Relaxed structures from a DFT study of SiH2Cl adsorbed on Si-terminated C54-TiSi2(111) precovered with 10.3 Cl per nm²

They can include metastable forms and reference structures, such as a clean host or a free molecule. Learned potentials proposed many of the starting structures, and made any amorphous part.

A slab (Cl15H2Si49Ti24), relaxed in rev-vdW-DF2 with the first 30 atoms held:
90
Lattice="11.8869 0 0 -3.2621 11.4608 0 0 0 25" pbc="T T F"
Si 0.07 2.651 6
Si 6.014 2.651 6
Si 2.945 6.471 6
Si 8.889 6.471 6
Si -0.123 10.292 6
Si 5.82 10.292 6
Si 3.042 1.896 6.934
Si 8.986 1.896 6.934
Si -0.026 5.716 6.934
Si 5.917 5.716 6.934
Si 2.849 9.536 6.934
Si 8.792 9.536 6.934
Ti 5.072 0.384 7.256
Ti 11.016 0.384 7.256
Ti 2.004 4.204 7.256
Ti 7.947 4.204 7.256
Ti -1.065 8.024 7.256
Ti 4.879 8.024 7.256
Ti -0.968 3.448 8.19
Ti 4.975 3.448 8.19
Ti 1.907 7.269 8.19
Ti 7.85 7.269 8.19
Ti -1.162 11.089 8.19
Ti 4.782 11.089 8.19
Si 1.062 1.936 8.512
Si 7.005 1.936 8.512
Si 3.937 5.757 8.512
Si 9.88 5.757 8.512
Si 0.868 9.577 8.512
Si 6.812 9.577 8.512
Si 3.945 1.222 9.437
Si 9.949 1.198 9.44
Si 0.959 5.014 9.396
Si 6.908 5.021 9.436
Si -2.149 8.832 9.413
Si 3.8 8.837 9.429
Si -0.164 7.264 9.625
Si 2.906 3.49 9.682
Si 5.762 7.27 9.716
Si 2.66 11.138 9.662
Si 8.643 11.094 9.696
Si 8.899 3.439 9.75
Si -0.299 10.281 10.55
Si -0.043 2.636 10.577
Si 6.075 2.792 10.679
Si 8.871 6.471 10.724
Si 5.77 10.324 10.679
Si 2.913 6.573 10.829
Ti -1.017 4.971 10.914
Ti 7.697 8.71 10.948
Ti 7.946 1.129 11.03
Ti 4.833 4.969 11.019
Ti 1.75 8.836 10.984
Ti 2.005 1.113 11.211
Ti -1.17 8.001 11.825
Ti 10.931 0.411 11.94
Si 3.999 2.713 11.938
Ti 1.841 4.169 11.907
Si 6.811 6.295 11.934
Si 3.678 10.322 11.933
Ti 4.843 0.282 12.006
Si 0.811 6.53 12.026
Ti 4.867 8.059 12.024
Ti 8.084 4.17 12.077
Si -2.357 10.161 12.092
Si 10.348 2.997 12.504
Si 6.647 1.74 13.082
Si 0.424 9.448 13.149
Si 0.628 2.29 13.173
Cl 7.011 8.059 13.304
Si 9.009 1.27 13.429
Si 4.253 5.039 13.399
Cl 2.899 0.236 13.492
Cl 4.567 9.821 13.865
Cl 1.345 5.542 13.955
Cl 8.362 10.745 14.047
Cl -1.818 7.368 14.15
Cl 6.783 3.553 14.203
Si 8.981 5.46 14.258
Cl 4.176 6.939 14.362
Cl 5.748 0.557 14.644
Cl 3.843 3.846 15.081
Cl 0.976 9.114 15.134
Cl 0.991 2.128 15.24
Cl 10.347 4.411 15.486
Si 9.112 1.306 15.844
Cl 7.63 6.063 15.787
H 10.493 1.645 16.244
H 8.089 2.245 16.374
Cl 5.47 10.917 16.703

A slab (Cl15H2Si49Ti24), relaxed in rev-vdW-DF2 with the first 30 atoms held:
90
Lattice="11.8869 0 0 -3.2621 11.4608 0 0 0 25" pbc="T T F"
Si 0.07 2.651 6
Si 6.014 2.651 6
Si 2.945 6.471 6
Si 8.889 6.471 6
Si -0.123 10.292 6
Si 5.82 10.292 6
Si 3.042 1.896 6.934
Si 8.986 1.896 6.934
Si -0.026 5.716 6.934
Si 5.917 5.716 6.934
Si 2.849 9.536 6.934
Si 8.792 9.536 6.934
Ti 5.072 0.384 7.256
Ti 11.016 0.384 7.256
Ti 2.004 4.204 7.256
Ti 7.947 4.204 7.256
Ti -1.065 8.024 7.256
Ti 4.879 8.024 7.256
Ti -0.968 3.448 8.19
Ti 4.975 3.448 8.19
Ti 1.907 7.269 8.19
Ti 7.85 7.269 8.19
Ti -1.162 11.089 8.19
Ti 4.782 11.089 8.19
Si 1.062 1.936 8.512
Si 7.005 1.936 8.512
Si 3.937 5.757 8.512
Si 9.88 5.757 8.512
Si 0.868 9.577 8.512
Si 6.812 9.577 8.512
Si 9.951 1.205 9.415
Si 0.946 5.025 9.396
Si -2.13 8.852 9.421
Si 3.944 1.24 9.452
Si 6.884 5 9.454
Si 3.766 8.818 9.455
Si -0.188 7.262 9.644
Si 2.921 3.498 9.682
Si 8.9 3.452 9.728
Si 5.789 7.259 9.688
Si 8.637 11.106 9.683
Si 2.635 11.173 9.652
Si -0.028 2.665 10.557
Si 8.834 6.497 10.647
Si -0.228 10.313 10.563
Si 2.852 6.489 10.678
Si 5.856 10.361 10.699
Si 6.043 2.752 10.793
Ti 7.719 8.726 10.939
Ti -1.048 4.962 10.968
Ti 8.065 1.216 11.133
Ti 4.856 5.031 11.105
Ti 2.004 1.162 11.199
Ti 1.794 8.821 11.239
Si 3.737 10.445 11.751
Ti 1.807 4.188 11.852
Si 0.742 6.497 11.92
Ti -1.238 7.994 11.894
Ti 4.727 8.011 11.853
Ti 4.886 0.347 12.028
Ti 10.93 0.392 11.965
Si 3.955 2.798 12.012
Ti 8.002 4.195 11.976
Si 6.828 6.372 11.975
Si -2.318 10.216 12.059
Si 10.063 2.762 12.243
Si 0.426 2.439 13.112
Si 0.233 9.592 13.22
Si 6.944 1.727 13.273
Si 9.691 5.576 13.303
Cl 6.747 8.122 13.308
Cl 3.003 8.169 13.444
Cl 2.846 0.371 13.466
Si 4.249 5.059 13.691
Si 9.053 0.674 13.755
Cl 8.535 10.697 14.033
Cl 2 5.31 14.08
Cl 9.639 7.617 14.097
Cl 7.147 3.59 14.324
Cl 5.697 0.476 14.491
Cl 5.119 10.269 14.604
Cl 4.061 3.192 14.788
Cl -1.182 4.926 15.025
Cl 0.707 2.185 15.201
Cl 4.976 6.193 15.317
Cl 0.503 9.332 15.278
Si 9.397 1.462 16
H 9.785 2.874 16.178
H 10.379 0.497 16.567
Cl 7.647 1.237 17.105

A slab (Cl15H2Si49Ti24), relaxed in rev-vdW-DF2 with the first 30 atoms held:
90
Lattice="11.8869 0 0 -3.2621 11.4608 0 0 0 25" pbc="T T F"
Si 0.07 2.651 6
Si 6.014 2.651 6
Si 2.945 6.471 6
Si 8.889 6.471 6
Si -0.123 10.292 6
Si 5.82 10.292 6
Si 3.042 1.896 6.934
Si 8.986 1.896 6.934
Si -0.026 5.716 6.934
Si 5.917 5.716 6.934
Si 2.849 9.536 6.934
Si 8.792 9.536 6.934
Ti 5.072 0.384 7.256
Ti 11.016 0.384 7.256
Ti 2.004 4.204 7.256
Ti 7.947 4.204 7.256
Ti -1.065 8.024 7.256
Ti 4.879 8.024 7.256
Ti -0.968 3.448 8.19
Ti 4.975 3.448 8.19
Ti 1.907 7.269 8.19
Ti 7.85 7.269 8.19
Ti -1.162 11.089 8.19
Ti 4.782 11.089 8.19
Si 1.062 1.936 8.512
Si 7.005 1.936 8.512
Si 3.937 5.757 8.512
Si 9.88 5.757 8.512
Si 0.868 9.577 8.512
Si 6.812 9.577 8.512
Si 3.987 1.223 9.425
Si 6.883 5.043 9.436
Si 3.83 8.838 9.432
Si -2.146 8.872 9.396
Si 9.893 1.207 9.464
Si 0.899 5.023 9.456
Si 8.641 11.102 9.641
Si 2.887 3.502 9.678
Si 8.85 3.472 9.71
Si -0.184 7.315 9.719
Si 5.817 7.288 9.707
Si 2.722 11.059 9.702
Si -0.086 2.646 10.545
Si 5.936 2.692 10.518
Si 8.93 6.592 10.57
Si 5.713 10.312 10.665
Si -0.218 10.36 10.707
Si 2.993 6.509 10.771
Ti 1.956 1.223 11.024
Ti 1.786 8.798 10.954
Ti 7.732 8.775 11.005
Ti 7.848 1.135 11.228
Ti -1.043 4.928 11.194
Ti 4.982 4.974 11.181
Ti 10.912 0.376 11.816
Ti 4.928 0.414 11.868
Ti 4.821 8.057 11.908
Si 3.961 2.712 11.989
Ti 1.854 4.111 11.968
Ti 7.906 4.11 11.973
Si 6.958 6.414 12.018
Si 0.96 6.563 12.029
Si -2.279 10.321 12.019
Ti -1.051 8.016 12.113
Si 9.821 2.564 12.184
Si 3.657 10.277 12.212
Si 0.606 1.874 13.143
Si 6.125 2.527 13.064
Si 9.218 6.146 13.054
Cl 6.795 8.314 13.384
Si 1.642 9.582 13.431
Cl -0.099 4.101 13.459
Si 8.297 0.248 13.628
Si 4.555 5.48 13.644
Cl 3.755 0.057 13.935
Cl -1.837 9.419 14.002
Cl 0.329 6.979 14.148
Cl 3.759 7.497 14.093
Cl 7.082 11.161 14.141
Cl 8.946 3.165 14.241
Cl 2.805 4.447 14.443
Cl 5.753 2.398 15.138
Cl 1.007 1.614 15.184
Cl 9.191 6.315 15.161
Cl 5.854 5.554 15.272
Cl 4.405 11.351 15.586
Si 1.471 9.494 15.86
H 0.012 9.28 16.051
H 1.882 10.803 16.422
Cl 2.421 8.025 16.963

A slab (Cl14Si48Ti24), relaxed in rev-vdW-DF2 with the first 30 atoms held:
86
Lattice="11.8869 0 0 -3.2621 11.4608 0 0 0 25" pbc="T T F"
Si 0.07 2.651 6
Si 6.014 2.651 6
Si 2.945 6.471 6
Si 8.889 6.471 6
Si -0.123 10.292 6
Si 5.82 10.292 6
Si 3.042 1.896 6.934
Si 8.986 1.896 6.934
Si -0.026 5.716 6.934
Si 5.917 5.716 6.934
Si 2.849 9.536 6.934
Si 8.792 9.536 6.934
Ti 5.072 0.384 7.256
Ti 11.016 0.384 7.256
Ti 2.004 4.204 7.256
Ti 7.947 4.204 7.256
Ti -1.065 8.024 7.256
Ti 4.879 8.024 7.256
Ti -0.968 3.448 8.19
Ti 4.975 3.448 8.19
Ti 1.907 7.269 8.19
Ti 7.85 7.269 8.19
Ti -1.162 11.089 8.19
Ti 4.782 11.089 8.19
Si 1.062 1.936 8.512
Si 7.005 1.936 8.512
Si 3.937 5.757 8.512
Si 9.88 5.757 8.512
Si 0.868 9.577 8.512
Si 6.812 9.577 8.512
Si 3.944 1.236 9.45
Si 9.968 1.202 9.405
Si 0.937 5.03 9.395
Si -2.122 8.843 9.424
Si 3.76 8.817 9.445
Si 6.887 5.001 9.461
Si 2.628 11.171 9.626
Si 2.905 3.501 9.672
Si 8.899 3.454 9.731
Si -0.179 7.265 9.655
Si 5.791 7.267 9.681
Si 8.647 11.094 9.677
Si -0.026 2.654 10.564
Si -0.218 10.315 10.565
Si 2.854 6.507 10.689
Si 8.841 6.493 10.651
Si 5.899 10.381 10.73
Si 5.985 2.739 10.812
Ti 7.731 8.722 10.948
Ti 7.996 1.207 10.999
Ti -1.041 4.949 11.012
Ti 4.858 5.051 11.101
Ti 2.021 1.163 11.205
Ti 1.809 8.836 11.24
Si 3.755 10.449 11.695
Ti 1.788 4.198 11.841
Ti 4.749 8.026 11.843
Si 0.764 6.515 11.941
Ti -1.227 7.977 11.907
Ti 4.897 0.344 11.976
Ti 10.984 0.388 11.987
Si 3.923 2.829 12.047
Ti 7.959 4.168 11.987
Si 6.834 6.394 11.993
Si -2.284 10.201 12.061
Si 10.007 2.698 12.232
Si 0.429 2.472 13.123
Si 0.253 9.582 13.221
Si 7.256 1.719 13.337
Si 9.675 5.531 13.318
Cl 6.706 8.194 13.351
Cl 2.896 0.37 13.468
Cl 3.139 8.316 13.522
Si 9.16 0.498 13.648
Si 4.249 5.145 13.618
Cl 8.656 10.678 14.04
Cl 2.024 5.377 14.089
Cl 9.66 7.564 14.12
Cl 5.81 0.524 14.413
Cl 7.229 3.576 14.391
Cl 4.08 3.148 14.573
Cl 10.467 4.747 15.102
Cl 0.691 2.206 15.205
Cl 5.529 10.637 15.248
Cl 5.014 6.103 15.332
Cl 0.534 9.345 15.283
